Relaxed surfaces of SnZn31Te32 (P-43m)

Miller indices refer to the conventional cell with roughly a = 12.2 Å. A slab's termination, or an adsorbate's site, needn't be the most stable one. Unless it was free, the lattice is the bulk crystal's, which may come from another functional.

A (110) slab (2 Sn, 64 Te and 62 Zn atoms), relaxed in r2SCAN+rVV10 with the first 63 atoms held:
128
Lattice="12.2262 0 0 0 17.2904 0 0 0 29.4521" pbc="T T F"
Te 7.638 0 11.503
Zn 3.117 2.212 11.471
Zn 9.11 2.196 11.455
Te 1.53 4.326 11.505
Te 7.611 4.351 11.491
Zn 3.059 6.485 11.508
Zn 9.167 6.487 11.507
Te 1.538 8.645 11.549
Te 7.641 8.645 11.506
Zn 3.059 10.806 11.508
Zn 9.167 10.804 11.507
Te 7.611 12.939 11.491
Te 1.53 12.964 11.505
Zn 3.117 15.079 11.471
Zn 9.11 15.095 11.455
Sn 0 0 13.667
Zn 6.113 0 13.667
Te 4.588 2.164 13.667
Te 10.494 2.449 13.667
Zn 6.112 4.326 13.667
Zn 0.011 4.407 13.667
Te 4.585 6.485 13.667
Te 10.688 6.527 13.667
Zn 0 8.645 13.667
Zn 6.113 8.645 13.667
Te 4.585 10.806 13.667
Te 10.688 10.764 13.667
Zn 0.011 12.883 13.667
Zn 6.112 12.964 13.667
Te 10.494 14.841 13.667
Te 4.588 15.126 13.667
Te 7.638 0 15.831
Te 1.53 4.326 15.829
Te 7.611 4.351 15.843
Zn 3.059 6.485 15.825
Zn 9.167 6.487 15.827
Te 1.538 8.645 15.785
Te 7.641 8.645 15.828
Zn 3.059 10.806 15.825
Zn 9.167 10.804 15.827
Te 7.611 12.939 15.843
Te 1.53 12.964 15.829
Zn 3.117 2.212 15.863
Zn 9.11 2.196 15.879
Zn 3.117 15.079 15.863
Zn 9.11 15.095 15.879
Te 1.732 0 16.116
Zn 12.215 8.645 17.905
Zn 6.114 0 17.993
Te 4.615 2.176 18.018
Te 10.696 2.162 17.993
Zn 0 4.323 17.99
Zn 6.113 4.323 17.99
Te 4.615 6.47 17.961
Te 10.696 6.483 17.986
Zn 6.114 8.645 17.986
Te 4.615 10.821 17.961
Te 10.696 10.807 17.986
Zn 0 12.968 17.99
Zn 6.113 12.968 17.99
Te 4.615 15.115 18.018
Te 10.696 15.128 17.993
Zn 12.215 0 18.074
Te 1.462 0 6.876
Te 7.542 0 7.029
Te 1.409 4.314 7.036
Te 7.561 4.343 7.008
Te 1.381 8.645 7.045
Te 7.537 8.645 7.044
Te 7.561 12.947 7.008
Te 1.409 12.976 7.036
Zn 2.644 2.144 7.719
Zn 8.745 2.171 7.741
Zn 2.605 6.487 7.75
Zn 2.605 10.804 7.75
Zn 2.644 15.146 7.719
Zn 8.745 15.119 7.741
Zn 8.766 6.494 7.756
Zn 8.766 10.797 7.756
Zn 0.065 0 9.1
Zn 6.18 4.362 9.241
Zn 6.18 12.928 9.241
Zn 6.166 0 9.271
Te 4.667 2.194 9.336
Zn 0.053 4.317 9.281
Zn 0.07 8.645 9.322
Zn 6.164 8.645 9.283
Zn 0.053 12.974 9.281
Te 4.667 15.097 9.336
Te 10.746 2.151 9.377
Te 4.611 6.496 9.373
Te 10.751 6.484 9.403
Te 4.611 10.794 9.373
Te 10.751 10.806 9.403
Te 10.746 15.14 9.377
Te 1.722 0 11.173
Te 1.548 8.645 20.025
Te 7.69 0 20.109
Te 1.57 4.33 20.109
Te 7.702 4.352 20.111
Te 7.679 8.645 20.114
Te 7.702 12.938 20.111
Te 1.57 12.96 20.109
Te 1.56 0 20.201
Zn 3.102 2.165 20.226
Zn 9.214 2.174 20.218
Zn 3.115 6.512 20.157
Zn 9.257 6.522 20.213
Zn 3.115 10.779 20.157
Zn 9.257 10.769 20.213
Zn 3.102 15.125 20.226
Zn 9.214 15.116 20.218
Zn 5.685 0 21.736
Zn 5.684 4.33 21.722
Zn 5.662 8.645 21.728
Zn 5.684 12.961 21.722
Zn 11.774 0 21.806
Zn 11.803 4.311 21.762
Zn 11.803 12.979 21.762
Te 4.441 6.485 22.43
Te 4.441 10.805 22.43
Te 4.485 2.168 22.462
Te 10.559 2.17 22.476
Te 10.606 6.49 22.452
Te 10.606 10.801 22.452
Te 4.485 15.122 22.462
Te 10.559 15.12 22.476
Sn 0.359 8.645 22.702

A (110) slab (2 Sn, 64 Te and 62 Zn atoms), relaxed in r2SCAN+rVV10 with the first 64 atoms held:
128
Lattice="12.2262 0 0 0 17.2904 0 0 0 29.7819" pbc="T T F"
Sn 0 0 11.547
Zn 6.113 0 11.547
Te 4.588 2.164 11.547
Te 10.494 2.449 11.547
Zn 6.112 4.326 11.547
Zn 0.011 4.407 11.547
Te 4.585 6.485 11.547
Te 10.688 6.527 11.547
Zn 0 8.645 11.547
Zn 6.113 8.645 11.547
Te 4.585 10.806 11.547
Te 10.688 10.764 11.547
Zn 0.011 12.883 11.547
Zn 6.112 12.964 11.547
Te 10.494 14.841 11.547
Te 4.588 15.126 11.547
Te 7.638 0 13.711
Zn 3.117 2.212 13.743
Te 1.53 4.326 13.71
Te 7.611 4.351 13.723
Zn 3.059 6.485 13.706
Zn 9.167 6.487 13.708
Te 1.538 8.645 13.666
Te 7.641 8.645 13.708
Zn 3.059 10.806 13.706
Zn 9.167 10.804 13.708
Te 7.611 12.939 13.723
Te 1.53 12.964 13.71
Zn 3.117 15.079 13.743
Zn 9.11 2.196 13.759
Zn 9.11 15.095 13.759
Te 1.732 0 13.997
Te 4.615 6.47 15.841
Zn 12.215 8.645 15.785
Te 4.615 10.821 15.841
Zn 6.114 0 15.874
Te 4.615 2.176 15.899
Te 10.696 2.162 15.874
Zn 0 4.323 15.87
Zn 6.113 4.323 15.87
Te 10.696 6.483 15.867
Zn 6.114 8.645 15.866
Te 10.696 10.807 15.867
Zn 0 12.968 15.87
Zn 6.113 12.968 15.87
Te 4.615 15.115 15.899
Te 10.696 15.128 15.874
Zn 12.215 0 15.955
Te 1.732 8.645 17.744
Te 7.641 0 18.032
Zn 3.059 2.16 18.034
Zn 9.167 2.158 18.032
Te 1.53 4.319 18.031
Te 7.611 4.294 18.017
Zn 3.117 6.434 17.997
Zn 9.11 6.449 17.981
Te 7.638 8.645 18.029
Zn 9.11 10.841 17.981
Zn 3.117 10.857 17.997
Te 1.53 12.971 18.031
Te 7.611 12.997 18.017
Zn 3.059 15.13 18.034
Zn 9.167 15.132 18.032
Te 1.538 0 18.074
Te 4.558 2.195 7.004
Te 4.42 6.51 7.047
Te 4.42 10.78 7.047
Te 4.558 15.096 7.004
Te 10.558 2.181 7.073
Te 10.584 6.484 7.086
Te 10.584 10.807 7.086
Te 10.558 15.109 7.073
Zn 11.784 0 7.696
Zn 5.686 4.383 7.73
Zn 5.686 12.908 7.73
Zn 5.71 0 7.751
Zn 11.796 4.324 7.809
Zn 5.656 8.645 7.785
Zn 11.795 8.645 7.801
Zn 11.796 12.966 7.809
Te 1.758 0 9.012
Zn 3.194 2.2 9.252
Zn 9.144 2.208 9.275
Zn 3.108 6.488 9.323
Zn 9.215 6.496 9.325
Zn 3.108 10.803 9.323
Zn 9.215 10.794 9.325
Zn 3.194 15.091 9.252
Zn 9.144 15.082 9.275
Te 7.68 0 9.43
Te 1.583 4.314 9.427
Te 7.633 4.371 9.401
Te 1.567 8.645 9.427
Te 7.661 8.645 9.413
Te 7.633 12.919 9.401
Te 1.583 12.976 9.427
Te 10.711 6.437 20.101
Te 10.711 10.853 20.101
Te 4.613 2.162 20.165
Te 10.76 2.168 20.151
Te 4.599 6.496 20.16
Zn 6.146 8.645 20.24
Te 4.599 10.794 20.16
Te 4.613 15.128 20.165
Te 10.76 15.123 20.151
Zn 0.067 0 20.294
Zn 6.153 0 20.255
Zn 0.101 4.32 20.281
Zn 6.136 4.336 20.25
Zn 0.101 12.97 20.281
Zn 6.136 12.955 20.25
Sn 0.433 8.645 20.472
Zn 2.611 2.186 21.813
Zn 8.744 2.163 21.763
Zn 8.721 6.489 21.76
Zn 8.721 10.801 21.76
Zn 2.611 15.104 21.813
Zn 8.744 15.127 21.763
Zn 2.877 6.588 22.136
Zn 2.877 10.703 22.136
Te 1.424 0 22.537
Te 7.537 0 22.485
Te 7.525 4.323 22.478
Te 1.465 4.399 22.509
Te 7.52 8.645 22.485
Te 1.465 12.891 22.509
Te 7.525 12.968 22.478
Te 2.366 8.645 23.532
